Relaxed crystal structures

FeTi2(PO4)3 (R-3c), relaxed in r2SCAN+U:
{"group": "R-3c", "cell": {"a": 8.633, "c": 20.573}, "sites": [["Fe", "6b", 0, 0, 0], ["Ti", "12c", 0, 0, 0.1433], ["P", "18e", 0.2938, 0, 0.25], ["O", "36f", 0.0071, 0.1965, 0.3107], ["O", "36f", 0.0184, 0.1852, 0.9241]]}
